Relaxed surfaces of CuPd5Se8 (F-43m)

Miller indices refer to the conventional cell with roughly a = 10.6 Å. A slab's termination, or an adsorbate's site, needn't be the most stable one. Unless it was free, the lattice is the bulk crystal's, which may come from another functional.

A (111) slab (4 Cu, 20 Pd and 32 Se atoms), relaxed in RPBE with the first 34 atoms held:
56
Lattice="7.5711 0 0 0 13.1134 0 0 0 26.6435" pbc="T T F"
Pd 3.786 0.004 10.236
Pd 1.896 3.276 10.236
Pd 5.675 3.276 10.236
Pd 0 6.561 10.236
Pd 1.889 9.833 10.236
Pd 5.682 9.833 10.236
Se 0 4.371 11.611
Se 3.786 10.928 11.611
Se 2.064 1.192 11.711
Se 5.507 1.192 11.711
Se 3.786 4.173 11.711
Se 1.721 7.748 11.711
Se 5.85 7.748 11.711
Se 0 10.73 11.711
Pd 0 0 12.553
Pd 3.786 6.557 12.553
Pd 3.786 2.186 13.322
Pd 0 8.742 13.322
Cu 0 4.371 14.099
Cu 3.786 10.928 14.099
Se 3.786 0.16 14.928
Se 2.031 3.198 14.928
Se 5.54 3.198 14.928
Se 0 6.717 14.928
Se 1.754 9.755 14.928
Se 5.817 9.755 14.928
Se 0 0 15.081
Se 3.786 6.557 15.081
Pd 1.889 1.091 16.418
Pd 5.682 1.091 16.418
Pd 3.786 4.375 16.418
Pd 1.896 7.648 16.418
Pd 5.675 7.648 16.418
Pd 0 10.932 16.418
Pd 0 4.253 7.502
Se 3.786 8.997 8.706
Se 0 2.192 8.845
Se 1.814 5.403 8.768
Se 5.757 5.403 8.768
Se 2.066 11.942 8.761
Se 5.505 11.942 8.761
Se 3.786 2.185 8.94
Se 0 8.742 8.945
Cu 3.786 6.705 9.01
Cu 0 12.91 9.194
Pd 0 4.322 16.862
Pd 3.786 11.101 17.034
Se 3.786 2.188 17.745
Se 0 8.739 17.739
Se 0 2.029 17.837
Se 3.786 8.708 17.809
Se 2.008 5.526 17.858
Se 5.563 5.526 17.858
Se 1.697 12.124 17.869
Se 5.874 12.124 17.869
Pd 3.786 6.654 19.212

A (111) slab (4 Cu, 20 Pd and 32 Se atoms), relaxed in RPBE with the first 39 atoms held:
56
Lattice="7.5711 0 0 0 13.1134 0 0 0 26.6435" pbc="T T F"
Pd 3.786 6.654 6.182
Se 2.008 5.526 7.536
Se 5.563 5.526 7.536
Se 1.697 12.124 7.525
Se 5.874 12.124 7.525
Se 0 2.029 7.557
Se 3.786 2.188 7.648
Se 3.786 8.708 7.585
Se 0 8.739 7.655
Pd 3.786 11.101 8.36
Pd 0 4.322 8.531
Pd 1.889 1.091 8.975
Pd 5.682 1.091 8.975
Pd 3.786 4.375 8.975
Pd 1.896 7.648 8.975
Pd 5.675 7.648 8.975
Pd 0 10.932 8.975
Se 0 0 10.312
Se 3.786 6.557 10.312
Se 3.786 0.16 10.466
Se 2.031 3.198 10.466
Se 5.54 3.198 10.466
Se 0 6.717 10.466
Se 1.754 9.755 10.466
Se 5.817 9.755 10.466
Cu 0 4.371 11.295
Cu 3.786 10.928 11.295
Pd 3.786 2.186 12.072
Pd 0 8.742 12.072
Pd 0 0 12.84
Pd 3.786 6.557 12.84
Se 2.064 1.192 13.683
Se 5.507 1.192 13.683
Se 3.786 4.173 13.683
Se 1.721 7.748 13.683
Se 5.85 7.748 13.683
Se 0 10.73 13.683
Se 0 4.371 13.783
Se 3.786 10.928 13.783
Pd 0 6.558 15.144
Pd 1.906 9.85 15.144
Pd 5.665 9.85 15.144
Pd 3.786 13.097 15.138
Pd 1.887 3.271 15.151
Pd 5.684 3.271 15.151
Cu 0 12.911 16.198
Se 3.786 2.172 16.437
Cu 3.786 6.701 16.373
Se 0 8.753 16.426
Se 0 2.191 16.553
Se 1.81 5.401 16.618
Se 5.761 5.401 16.618
Se 2.066 11.945 16.63
Se 5.505 11.945 16.63
Se 3.786 8.995 16.68
Pd 0 4.254 17.891

A (111) slab with H added as an adsorbate (4 Cu, 1 H, 20 Pd and 32 Se atoms), relaxed in RPBE with the first 39 atoms held:
57
Lattice="7.5711 0 0 0 13.1134 0 0 0 26.6435" pbc="T T F"
Pd 3.786 6.654 6.182
Se 2.008 5.526 7.536
Se 5.563 5.526 7.536
Se 1.697 12.124 7.525
Se 5.874 12.124 7.525
Se 0 2.029 7.557
Se 3.786 2.188 7.648
Se 3.786 8.708 7.585
Se 0 8.739 7.655
Pd 3.786 11.101 8.36
Pd 0 4.322 8.531
Pd 1.889 1.091 8.975
Pd 5.682 1.091 8.975
Pd 3.786 4.375 8.975
Pd 1.896 7.648 8.975
Pd 5.675 7.648 8.975
Pd 0 10.932 8.975
Se 0 0 10.312
Se 3.786 6.557 10.312
Se 3.786 0.16 10.466
Se 2.031 3.198 10.466
Se 5.54 3.198 10.466
Se 0 6.717 10.466
Se 1.754 9.755 10.466
Se 5.817 9.755 10.466
Cu 0 4.371 11.295
Cu 3.786 10.928 11.295
Pd 3.786 2.186 12.072
Pd 0 8.742 12.072
Pd 0 0 12.84
Pd 3.786 6.557 12.84
Se 2.064 1.192 13.683
Se 5.507 1.192 13.683
Se 3.786 4.173 13.683
Se 1.721 7.748 13.683
Se 5.85 7.748 13.683
Se 0 10.73 13.683
Se 0 4.371 13.783
Se 3.786 10.928 13.783
Pd 1.897 3.265 15.137
Pd 7.563 6.568 15.142
Pd 1.911 9.843 15.149
Pd 5.663 9.84 15.15
Pd 3.786 13.098 15.142
Pd 5.689 3.283 15.159
Cu 7.558 12.911 16.27
Se 3.79 2.179 16.434
Se 0.004 8.749 16.433
Cu 3.667 6.655 16.516
Se 0.043 2.199 16.553
Se 5.745 5.477 16.59
Se 2.068 11.935 16.632
Se 5.488 11.924 16.643
Se 1.713 5.353 16.665
Se 3.795 8.969 16.671
Pd 7.333 4.191 18.017
H 6.135 3.484 18.699

A (111) slab with H added as an adsorbate (4 Cu, 1 H, 20 Pd and 32 Se atoms), relaxed in RPBE with the first 39 atoms held:
57
Lattice="7.5711 0 0 0 13.1134 0 0 0 26.6435" pbc="T T F"
Pd 3.786 6.654 6.182
Se 2.008 5.526 7.536
Se 5.563 5.526 7.536
Se 1.697 12.124 7.525
Se 5.874 12.124 7.525
Se 0 2.029 7.557
Se 3.786 2.188 7.648
Se 3.786 8.708 7.585
Se 0 8.739 7.655
Pd 3.786 11.101 8.36
Pd 0 4.322 8.531
Pd 1.889 1.091 8.975
Pd 5.682 1.091 8.975
Pd 3.786 4.375 8.975
Pd 1.896 7.648 8.975
Pd 5.675 7.648 8.975
Pd 0 10.932 8.975
Se 0 0 10.312
Se 3.786 6.557 10.312
Se 3.786 0.16 10.466
Se 2.031 3.198 10.466
Se 5.54 3.198 10.466
Se 0 6.717 10.466
Se 1.754 9.755 10.466
Se 5.817 9.755 10.466
Cu 0 4.371 11.295
Cu 3.786 10.928 11.295
Pd 3.786 2.186 12.072
Pd 0 8.742 12.072
Pd 0 0 12.84
Pd 3.786 6.557 12.84
Se 2.064 1.192 13.683
Se 5.507 1.192 13.683
Se 3.786 4.173 13.683
Se 1.721 7.748 13.683
Se 5.85 7.748 13.683
Se 0 10.73 13.683
Se 0 4.371 13.783
Se 3.786 10.928 13.783
Pd 1.9 3.266 15.142
Pd 7.566 6.566 15.148
Pd 3.786 13.094 15.142
Pd 5.697 3.282 15.154
Pd 1.909 9.85 15.152
Pd 5.659 9.847 15.153
Cu 7.546 12.921 16.215
Se 3.8 2.175 16.437
Se 7.57 8.755 16.433
Cu 3.733 6.698 16.53
Se 0.073 2.171 16.572
Se 1.776 5.391 16.578
Se 5.756 5.489 16.621
Se 2.051 11.946 16.622
Se 5.491 11.925 16.641
Se 3.788 9.007 16.69
H 0.65 4.711 17.728
Pd 6.784 3.856 18.118

A (111) slab with H added as an adsorbate (4 Cu, 1 H, 20 Pd and 32 Se atoms), relaxed in RPBE with the first 39 atoms held:
57
Lattice="7.5711 0 0 0 13.1134 0 0 0 26.6435" pbc="T T F"
Pd 3.786 6.654 6.182
Se 2.008 5.526 7.536
Se 5.563 5.526 7.536
Se 1.697 12.124 7.525
Se 5.874 12.124 7.525
Se 0 2.029 7.557
Se 3.786 2.188 7.648
Se 3.786 8.708 7.585
Se 0 8.739 7.655
Pd 3.786 11.101 8.36
Pd 0 4.322 8.531
Pd 1.889 1.091 8.975
Pd 5.682 1.091 8.975
Pd 3.786 4.375 8.975
Pd 1.896 7.648 8.975
Pd 5.675 7.648 8.975
Pd 0 10.932 8.975
Se 0 0 10.312
Se 3.786 6.557 10.312
Se 3.786 0.16 10.466
Se 2.031 3.198 10.466
Se 5.54 3.198 10.466
Se 0 6.717 10.466
Se 1.754 9.755 10.466
Se 5.817 9.755 10.466
Cu 0 4.371 11.295
Cu 3.786 10.928 11.295
Pd 3.786 2.186 12.072
Pd 0 8.742 12.072
Pd 0 0 12.84
Pd 3.786 6.557 12.84
Se 2.064 1.192 13.683
Se 5.507 1.192 13.683
Se 3.786 4.173 13.683
Se 1.721 7.748 13.683
Se 5.85 7.748 13.683
Se 0 10.73 13.683
Se 0 4.371 13.783
Se 3.786 10.928 13.783
Pd 5.679 9.817 15.149
Pd 3.771 0.014 15.155
Pd 1.892 3.285 15.152
Pd 5.669 3.272 15.152
Pd 0.003 6.546 15.155
Pd 1.904 9.854 15.158
Cu 3.799 6.717 16.374
Se 0.011 8.736 16.438
Se 3.772 2.193 16.454
Se 5.683 12.046 16.494
Cu 0.204 0.008 16.626
Se 7.57 2.357 16.645
Se 1.847 5.402 16.604
Se 5.735 5.385 16.616
Se 3.79 8.996 16.693
Se 2.149 11.91 16.72
H 5.114 11.74 17.839
Pd 0.03 4.469 17.994

A (111) slab with S added as an adsorbate (4 Cu, 20 Pd, 1 S and 32 Se atoms), relaxed in RPBE with the first 39 atoms held:
57
Lattice="7.5711 0 0 0 13.1134 0 0 0 26.6435" pbc="T T F"
Pd 3.786 6.654 6.182
Se 2.008 5.526 7.536
Se 5.563 5.526 7.536
Se 1.697 12.124 7.525
Se 5.874 12.124 7.525
Se 0 2.029 7.557
Se 3.786 2.188 7.648
Se 3.786 8.708 7.585
Se 0 8.739 7.655
Pd 3.786 11.101 8.36
Pd 0 4.322 8.531
Pd 1.889 1.091 8.975
Pd 5.682 1.091 8.975
Pd 3.786 4.375 8.975
Pd 1.896 7.648 8.975
Pd 5.675 7.648 8.975
Pd 0 10.932 8.975
Se 0 0 10.312
Se 3.786 6.557 10.312
Se 3.786 0.16 10.466
Se 2.031 3.198 10.466
Se 5.54 3.198 10.466
Se 0 6.717 10.466
Se 1.754 9.755 10.466
Se 5.817 9.755 10.466
Cu 0 4.371 11.295
Cu 3.786 10.928 11.295
Pd 3.786 2.186 12.072
Pd 0 8.742 12.072
Pd 0 0 12.84
Pd 3.786 6.557 12.84
Se 2.064 1.192 13.683
Se 5.507 1.192 13.683
Se 3.786 4.173 13.683
Se 1.721 7.748 13.683
Se 5.85 7.748 13.683
Se 0 10.73 13.683
Se 0 4.371 13.783
Se 3.786 10.928 13.783
Pd 7.561 6.584 15.145
Pd 3.789 13.096 15.14
Pd 1.924 3.254 15.15
Pd 5.715 3.276 15.17
Pd 5.654 9.844 15.151
Pd 1.907 9.856 15.15
Cu 7.55 12.87 16.124
Se 7.567 8.764 16.438
Se 0.106 2.103 16.528
Se 3.827 2.165 16.46
Cu 3.737 6.746 16.533
Se 1.791 5.395 16.617
Se 5.724 5.518 16.565
Se 5.495 11.926 16.626
Se 2.057 11.95 16.613
Se 3.771 9.045 16.699
Pd 6.727 3.801 18.007
S 1.075 4.913 18.637

A (111) slab with S added as an adsorbate (4 Cu, 20 Pd, 1 S and 32 Se atoms), relaxed in RPBE with the first 39 atoms held:
57
Lattice="7.5711 0 0 0 13.1134 0 0 0 26.6435" pbc="T T F"
Pd 0 4.253 6.252
Se 1.814 5.403 7.518
Se 5.757 5.403 7.518
Se 3.786 8.997 7.456
Se 2.066 11.942 7.511
Se 5.505 11.942 7.511
Se 0 2.192 7.595
Se 3.786 2.185 7.69
Se 0 8.742 7.695
Cu 3.786 6.705 7.76
Cu 0 12.91 7.944
Pd 3.786 0.004 8.986
Pd 1.896 3.276 8.986
Pd 5.675 3.276 8.986
Pd 0 6.561 8.986
Pd 1.889 9.833 8.986
Pd 5.682 9.833 8.986
Se 0 4.371 10.361
Se 3.786 10.928 10.361
Se 2.064 1.192 10.461
Se 5.507 1.192 10.461
Se 3.786 4.173 10.461
Se 1.721 7.748 10.461
Se 5.85 7.748 10.461
Se 0 10.73 10.461
Pd 0 0 11.303
Pd 3.786 6.557 11.303
Pd 3.786 2.186 12.072
Pd 0 8.742 12.072
Cu 0 4.371 12.849
Cu 3.786 10.928 12.849
Se 3.786 0.16 13.678
Se 2.031 3.198 13.678
Se 5.54 3.198 13.678
Se 0 6.717 13.678
Se 1.754 9.755 13.678
Se 5.817 9.755 13.678
Se 0 0 13.831
Se 3.786 6.557 13.831
Pd 5.721 1.132 15.148
Pd 5.646 7.645 15.106
Pd 1.876 1.103 15.153
Pd 3.848 4.386 15.156
Pd 1.945 7.638 15.207
Pd 7.536 10.997 15.21
Pd 0.387 4.507 15.643
Pd 3.819 11.282 15.804
Se 0.037 2.195 16.505
Se 3.804 2.201 16.476
Se 5.771 5.38 16.463
Se 3.729 8.885 16.473
Se 7.466 8.709 16.552
Se 1.675 12.173 16.645
Se 5.927 12.232 16.684
Se 2.499 5.774 16.885
Pd 4.592 7.045 17.906
S 6.57 8.253 18.536

A (111) slab with S added as an adsorbate (4 Cu, 20 Pd, 1 S and 32 Se atoms), relaxed in RPBE with the first 39 atoms held:
57
Lattice="7.5711 0 0 0 13.1134 0 0 0 26.6435" pbc="T T F"
Pd 0 4.253 6.252
Se 1.814 5.403 7.518
Se 5.757 5.403 7.518
Se 3.786 8.997 7.456
Se 2.066 11.942 7.511
Se 5.505 11.942 7.511
Se 0 2.192 7.595
Se 3.786 2.185 7.69
Se 0 8.742 7.695
Cu 3.786 6.705 7.76
Cu 0 12.91 7.944
Pd 3.786 0.004 8.986
Pd 1.896 3.276 8.986
Pd 5.675 3.276 8.986
Pd 0 6.561 8.986
Pd 1.889 9.833 8.986
Pd 5.682 9.833 8.986
Se 0 4.371 10.361
Se 3.786 10.928 10.361
Se 2.064 1.192 10.461
Se 5.507 1.192 10.461
Se 3.786 4.173 10.461
Se 1.721 7.748 10.461
Se 5.85 7.748 10.461
Se 0 10.73 10.461
Pd 0 0 11.303
Pd 3.786 6.557 11.303
Pd 3.786 2.186 12.072
Pd 0 8.742 12.072
Cu 0 4.371 12.849
Cu 3.786 10.928 12.849
Se 3.786 0.16 13.678
Se 2.031 3.198 13.678
Se 5.54 3.198 13.678
Se 0 6.717 13.678
Se 1.754 9.755 13.678
Se 5.817 9.755 13.678
Se 0 0 13.831
Se 3.786 6.557 13.831
Pd 1.888 7.655 15.146
Pd 5.683 7.655 15.146
Pd 1.884 1.091 15.153
Pd 5.687 1.091 15.153
Pd 3.786 4.378 15.156
Pd 0 10.959 15.188
Pd 0 4.482 15.692
Se 3.786 8.827 16.316
Se 0 2.132 16.525
Se 3.786 2.18 16.47
Se 0 8.758 16.474
Se 2.127 5.584 16.659
Se 5.444 5.584 16.659
Se 1.702 12.228 16.715
Se 5.869 12.228 16.715
Pd 3.786 11.054 17.474
Pd 3.786 7.17 18.029
S 3.786 9.253 19.007

A (111) slab with S added as an adsorbate (4 Cu, 20 Pd, 1 S and 32 Se atoms), relaxed in RPBE with the first 39 atoms held:
57
Lattice="7.5711 0 0 0 13.1134 0 0 0 26.6435" pbc="T T F"
Pd 0 4.253 6.252
Se 1.814 5.403 7.518
Se 5.757 5.403 7.518
Se 3.786 8.997 7.456
Se 2.066 11.942 7.511
Se 5.505 11.942 7.511
Se 0 2.192 7.595
Se 3.786 2.185 7.69
Se 0 8.742 7.695
Cu 3.786 6.705 7.76
Cu 0 12.91 7.944
Pd 3.786 0.004 8.986
Pd 1.896 3.276 8.986
Pd 5.675 3.276 8.986
Pd 0 6.561 8.986
Pd 1.889 9.833 8.986
Pd 5.682 9.833 8.986
Se 0 4.371 10.361
Se 3.786 10.928 10.361
Se 2.064 1.192 10.461
Se 5.507 1.192 10.461
Se 3.786 4.173 10.461
Se 1.721 7.748 10.461
Se 5.85 7.748 10.461
Se 0 10.73 10.461
Pd 0 0 11.303
Pd 3.786 6.557 11.303
Pd 3.786 2.186 12.072
Pd 0 8.742 12.072
Cu 0 4.371 12.849
Cu 3.786 10.928 12.849
Se 3.786 0.16 13.678
Se 2.031 3.198 13.678
Se 5.54 3.198 13.678
Se 0 6.717 13.678
Se 1.754 9.755 13.678
Se 5.817 9.755 13.678
Se 0 0 13.831
Se 3.786 6.557 13.831
Pd 3.786 4.39 15.147
Pd 1.864 1.111 15.151
Pd 5.707 1.111 15.151
Pd 1.947 7.653 15.177
Pd 5.624 7.653 15.177
Pd 0 11.001 15.199
Pd 0 4.522 15.584
Pd 3.786 11.226 15.932
Se 0 2.195 16.506
Se 3.786 2.198 16.472
Se 0 8.744 16.469
Se 3.786 8.805 16.553
Se 2.083 5.565 16.651
Se 5.488 5.565 16.651
Se 1.656 12.201 16.674
Se 5.915 12.201 16.674
Pd 3.786 6.806 18.018
S 0 8.583 18.578

A (111) slab (4 Cu, 20 Pd and 32 Se atoms), relaxed in RPBE with the first 39 atoms held:
56
Lattice="7.5711 0 0 0 13.1134 0 0 0 26.6435" pbc="T T F"
Pd 3.786 6.654 6.182
Se 2.008 5.526 7.536
Se 5.563 5.526 7.536
Se 1.697 12.124 7.525
Se 5.874 12.124 7.525
Se 0 2.029 7.557
Se 3.786 2.188 7.648
Se 3.786 8.708 7.585
Se 0 8.739 7.655
Pd 3.786 11.101 8.36
Pd 0 4.322 8.531
Pd 1.889 1.091 8.975
Pd 5.682 1.091 8.975
Pd 3.786 4.375 8.975
Pd 1.896 7.648 8.975
Pd 5.675 7.648 8.975
Pd 0 10.932 8.975
Se 0 0 10.312
Se 3.786 6.557 10.312
Se 3.786 0.16 10.466
Se 2.031 3.198 10.466
Se 5.54 3.198 10.466
Se 0 6.717 10.466
Se 1.754 9.755 10.466
Se 5.817 9.755 10.466
Cu 0 4.371 11.295
Cu 3.786 10.928 11.295
Pd 3.786 2.186 12.072
Pd 0 8.742 12.072
Pd 0 0 12.84
Pd 3.786 6.557 12.84
Se 2.064 1.192 13.683
Se 5.507 1.192 13.683
Se 3.786 4.173 13.683
Se 1.721 7.748 13.683
Se 5.85 7.748 13.683
Se 0 10.73 13.683
Se 0 4.371 13.783
Se 3.786 10.928 13.783
Pd 5.69 3.286 15.064
Pd 1.913 9.843 15.142
Pd 5.661 9.839 15.14
Pd 1.878 3.307 15.181
Pd 7.568 6.532 15.155
Pd 3.798 13.094 15.166
Cu 7.552 12.993 16.191
Cu 3.671 6.585 16.265
Se 0.001 8.736 16.425
Se 3.839 2.219 16.523
Se 7.561 2.226 16.623
Se 5.716 5.429 16.643
Se 3.798 8.904 16.611
Se 2.041 11.942 16.609
Se 5.519 11.912 16.63
Se 1.714 5.377 16.657
Pd 5.679 3.261 17.906

A (111) slab (4 Cu, 20 Pd and 32 Se atoms), relaxed in RPBE with the first 39 atoms held:
56
Lattice="7.5711 0 0 0 13.1134 0 0 0 26.6435" pbc="T T F"
Pd 0 4.253 6.252
Se 1.814 5.403 7.518
Se 5.757 5.403 7.518
Se 3.786 8.997 7.456
Se 2.066 11.942 7.511
Se 5.505 11.942 7.511
Se 0 2.192 7.595
Se 3.786 2.185 7.69
Se 0 8.742 7.695
Cu 3.786 6.705 7.76
Cu 0 12.91 7.944
Pd 3.786 0.004 8.986
Pd 1.896 3.276 8.986
Pd 5.675 3.276 8.986
Pd 0 6.561 8.986
Pd 1.889 9.833 8.986
Pd 5.682 9.833 8.986
Se 0 4.371 10.361
Se 3.786 10.928 10.361
Se 2.064 1.192 10.461
Se 5.507 1.192 10.461
Se 3.786 4.173 10.461
Se 1.721 7.748 10.461
Se 5.85 7.748 10.461
Se 0 10.73 10.461
Pd 0 0 11.303
Pd 3.786 6.557 11.303
Pd 3.786 2.186 12.072
Pd 0 8.742 12.072
Cu 0 4.371 12.849
Cu 3.786 10.928 12.849
Se 3.786 0.16 13.678
Se 2.031 3.198 13.678
Se 5.54 3.198 13.678
Se 0 6.717 13.678
Se 1.754 9.755 13.678
Se 5.817 9.755 13.678
Se 0 0 13.831
Se 3.786 6.557 13.831
Pd 1.866 1.103 15.156
Pd 5.706 1.104 15.157
Pd 3.786 4.387 15.154
Pd 1.919 7.678 15.164
Pd 5.652 7.678 15.164
Pd 0 10.963 15.152
Pd 0.007 4.484 15.56
Pd 3.788 11.234 15.992
Se 0.002 2.171 16.516
Se 3.786 2.196 16.476
Se 0 8.768 16.47
Se 2.058 5.571 16.631
Se 5.522 5.565 16.626
Se 3.784 8.813 16.553
Se 1.634 12.173 16.66
Se 5.941 12.175 16.662
Pd 3.796 6.788 17.971
